Relaxed structures: P63/mmc Ti2AlC(0001) on F-43m CdS(111)A

7 cells of Ti2AlC(0001) on 4 of CdS(111)A, with [1-540] along [10-1]; the film is strained by +2.7% and +2.7% in the plane and −1.2% along its normal. The learned potential PET-MAD placed the film on the substrate, for up to three pairs of terminations. DFT then relaxed up to 6 Å on each side of the interface, with the rest of the substrate held and the rest of the film rigid, and the same atoms of each slab alone.

The interface (14 Al, 14 C, 28 Cd, 28 S and 28 Ti atoms), relaxed in r2SCAN+rVV10:
112
Lattice="8.2902 0 0 -4.1451 7.1795 0 0 0 48" pbc="T T F"
Cd 2.065 1.183 6.897
S 2.071 5.982 7.708
S 0.082 2.341 7.88
S 4.054 2.338 7.866
S -2.074 6.072 7.884
Cd 6.213 3.579 8.513
Cd 2.073 3.782 8.816
Cd 0.167 7.077 8.823
Cd 3.974 7.077 8.826
S -2.073 3.59 11.127
S 2.073 3.593 11.326
S 0.003 7.178 11.33
S 4.143 7.176 11.332
Cd 2.072 1.197 12.109
Cd 6.218 1.197 12.109
Cd 0 4.786 12.109
Cd 4.145 4.786 12.109
S 2.072 1.197 14.647
S 6.218 1.197 14.647
S 0 4.786 14.647
S 4.145 4.786 14.647
Cd 0 2.393 15.493
Cd 4.145 2.393 15.493
Cd -2.073 5.983 15.493
Cd 2.072 5.983 15.493
S 0 2.393 18.031
S 4.145 2.393 18.031
S -2.073 5.983 18.031
S 2.072 5.983 18.031
Cd 0 0 18.878
Cd 4.145 0 18.878
Cd -2.073 3.59 18.878
Cd 2.072 3.59 18.878
S 0 0 21.416
S 4.145 0 21.416
S -2.073 3.59 21.416
S 2.072 3.59 21.416
Cd 2.072 1.197 22.262
Cd 6.218 1.197 22.262
Cd 0 4.786 22.262
Cd 4.145 4.786 22.262
S 2.083 1.184 24.788
S 6.06 1.282 24.802
S 0.002 4.575 24.809
S 4.308 4.866 24.809
Cd 2.072 5.973 25.507
Cd -1.853 6.02 25.745
Cd -0.053 2.153 25.757
Cd 4.007 2.535 25.759
Cd 5.651 0.463 27.764
Cd 0.884 4.617 27.751
Cd 3.833 5.614 27.755
S 0.225 1.452 28.269
S 3.24 2.64 28.262
S 6.221 3.561 28.271
S -1.394 6.61 28.259
Ti 2.076 1.174 29.892
Ti 7.419 0.158 30.036
Ti 5.01 2.268 29.971
Ti -0.344 3.178 29.967
Ti 2.653 4.234 30.033
Ti -2.6 5.256 29.97
Ti 0.275 6.317 30.035
C 3.849 0.836 31.105
C 6.808 1.855 31.129
C 1.48 2.879 31.107
C 4.438 3.913 31.12
C -0.886 4.933 31.125
C 2.073 5.961 31.119
C -3.252 6.982 31.107
Ti 5.619 0.504 32.245
Ti 0.325 1.518 32.241
Ti 3.244 2.518 32.243
Ti 0.877 4.582 32.246
Ti 3.862 5.617 32.244
Ti -1.49 6.661 32.243
Ti 6.223 3.565 32.26
Al 7.404 0.161 34.488
Al 2.075 1.186 34.488
Al 5.035 2.212 34.488
Al -0.294 3.238 34.488
Al 2.667 4.263 34.488
Al -2.663 5.289 34.488
Al 0.298 6.315 34.488
Ti 5.627 0.5 36.707
Ti 0.298 1.526 36.707
Ti 3.258 2.552 36.707
Ti 6.219 3.577 36.707
Ti 0.89 4.603 36.707
Ti 3.85 5.628 36.707
Ti -1.479 6.654 36.707
C 3.851 0.842 37.836
C 6.811 1.868 37.836
C 1.482 2.894 37.836
C 4.443 3.919 37.836
C -0.886 4.945 37.836
C 2.074 5.971 37.836
C -3.255 6.996 37.836
Ti 7.403 0.158 38.977
Ti 2.074 1.184 38.977
Ti 5.035 2.21 38.977
Ti -0.295 3.235 38.977
Ti 2.666 4.261 38.977
Ti -2.663 5.287 38.977
Ti 0.297 6.312 38.977
Al 5.634 0.501 41.178
Al 0.305 1.526 41.178
Al 3.266 2.552 41.178
Al -2.064 3.578 41.178
Al 0.897 4.603 41.178
Al 3.858 5.629 41.178
Al -1.472 6.655 41.178

The strained slab of P63/mmc Ti2AlC(0001) alone (14 Al, 14 C and 28 Ti atoms), relaxed in r2SCAN+rVV10:
56
Lattice="8.2902 0 0 -4.1451 7.1795 0 0 0 25.6" pbc="T T F"
Ti 7.404 0.133 7.204
Ti 2.074 1.159 7.204
Ti 5.035 2.184 7.204
Ti -0.294 3.21 7.204
Ti 2.666 4.236 7.204
Ti -2.663 5.261 7.204
Ti 0.298 6.287 7.204
C 3.85 0.818 8.276
C 6.811 1.844 8.276
C 1.482 2.87 8.276
C 4.442 3.895 8.276
C -0.887 4.921 8.276
C 2.074 5.947 8.276
C -3.256 6.972 8.276
Ti 5.626 0.478 9.439
Ti 0.297 1.503 9.439
Ti 3.258 2.529 9.439
Ti 6.219 3.554 9.439
Ti 0.889 4.58 9.439
Ti 3.85 5.606 9.439
Ti -1.479 6.631 9.439
Al 7.407 0.145 11.679
Al 2.077 1.171 11.679
Al 5.038 2.197 11.679
Al -0.291 3.222 11.679
Al 2.67 4.248 11.679
Al -2.66 5.274 11.679
Al 0.301 6.299 11.679
Ti 5.63 0.485 13.898
Ti 0.3 1.511 13.898
Ti 3.261 2.536 13.898
Ti 6.222 3.562 13.898
Ti 0.893 4.587 13.898
Ti 3.853 5.613 13.898
Ti -1.476 6.639 13.898
C 3.854 0.827 15.027
C 6.814 1.853 15.027
C 1.485 2.878 15.027
C 4.446 3.904 15.027
C -0.884 4.929 15.027
C 2.077 5.955 15.027
C -3.252 6.981 15.027
Ti 7.406 0.143 16.168
Ti 2.077 1.169 16.168
Ti 5.038 2.194 16.168
Ti -0.292 3.22 16.168
Ti 2.669 4.246 16.168
Ti -2.66 5.271 16.168
Ti 0.3 6.297 16.168
Al 5.637 0.485 18.369
Al 0.308 1.511 18.369
Al 3.269 2.537 18.369
Al 6.229 3.562 18.369
Al 0.9 4.588 18.369
Al 3.861 5.614 18.369
Al -1.469 6.639 18.369

The interface (14 Al, 14 C, 28 Cd, 28 S and 28 Ti atoms), relaxed in r2SCAN+rVV10:
112
Lattice="8.2902 0 0 -4.1451 7.1795 0 0 0 50.4" pbc="T T F"
S 4.142 2.344 7.569
S -2.031 6.013 7.572
S 2.023 6.007 7.569
Cd 4.143 0.003 8.523
Cd 2.458 3.814 8.565
Cd 5.827 3.816 8.559
Cd 4.139 6.735 8.561
S -0.002 0.014 11.052
S 4.142 0 11.088
S -2.066 3.585 11.052
S 2.059 3.585 11.055
Cd 2.086 1.189 11.894
Cd 6.199 1.188 11.893
Cd -0.005 4.804 11.894
Cd 4.142 4.788 11.912
S 2.072 1.197 14.435
S 6.218 1.197 14.435
S 0 4.786 14.435
S 4.145 4.786 14.435
Cd 0 2.393 15.281
Cd 4.145 2.393 15.281
Cd -2.073 5.983 15.281
Cd 2.072 5.983 15.281
S 0 2.393 17.82
S 4.145 2.393 17.82
S -2.073 5.983 17.82
S 2.072 5.983 17.82
Cd 0 0 18.666
Cd 4.145 0 18.666
Cd -2.073 3.59 18.666
Cd 2.072 3.59 18.666
S 0 0 21.204
S 4.145 0 21.204
S -2.073 3.59 21.204
S 2.072 3.59 21.204
Cd 2.072 1.197 22.05
Cd 6.218 1.197 22.05
Cd 0 4.786 22.05
Cd 4.145 4.786 22.05
S 2.072 1.197 24.589
S 6.218 1.197 24.589
S 0 4.786 24.589
S 4.145 4.786 24.589
Cd -0.027 2.386 25.376
Cd 4.173 2.385 25.372
Cd 2.075 6.005 25.412
Cd -2.068 5.975 25.542
S -0.26 2.353 27.886
S 4.378 2.372 27.88
Cd 2.047 3.361 27.967
S 2.097 5.864 27.962
S -2.032 6.156 28.086
Cd 4.343 0.001 29.145
Cd -2.075 3.815 29.145
Cd 4.031 7.149 29.13
S 2.1 1.932 30.171
Ti 3.946 1.54 31.716
Ti -1.343 2.585 31.746
Ti 4.628 4.661 31.744
Ti -0.738 5.661 31.711
Ti 2.23 6.725 31.703
Ti 1.014 0.562 31.778
Ti 1.645 3.558 31.785
C 2.812 0.181 32.83
C 5.78 1.218 32.798
C 3.411 3.283 32.826
C -1.932 4.294 32.847
C 1.016 5.346 32.773
C 0.44 2.25 32.876
C 3.979 6.325 32.85
Ti 7.538 0.869 33.982
Ti 2.228 1.896 34.011
Ti 5.172 2.918 33.97
Ti -0.159 3.97 33.975
Ti 2.79 4.991 33.966
Ti -2.515 6.007 33.981
Ti 0.444 7.042 33.959
Al 1.035 0.552 36.226
Al 3.996 1.578 36.226
Al -1.333 2.603 36.226
Al 1.627 3.629 36.226
Al 4.588 4.654 36.226
Al -0.741 5.68 36.226
Al 2.22 6.706 36.226
Ti 7.548 0.892 38.444
Ti 2.219 1.917 38.444
Ti 5.18 2.943 38.444
Ti -0.15 3.968 38.444
Ti 2.811 4.994 38.444
Ti -2.518 6.02 38.444
Ti 0.443 7.045 38.444
C 2.812 0.208 39.574
C 5.772 1.234 39.574
C 0.443 2.259 39.574
C 3.404 3.285 39.574
C -1.926 4.311 39.574
C 1.035 5.336 39.574
C 3.996 6.362 39.574
Ti 1.035 0.55 40.715
Ti 3.995 1.575 40.715
Ti -1.334 2.601 40.715
Ti 1.627 3.627 40.715
Ti 4.588 4.652 40.715
Ti -0.742 5.678 40.715
Ti 2.219 6.704 40.715
Al 7.556 0.892 42.916
Al 2.227 1.918 42.916
Al 5.187 2.943 42.916
Al -0.142 3.969 42.916
Al 2.819 4.995 42.916
Al -2.511 6.02 42.916
Al 0.45 7.046 42.916
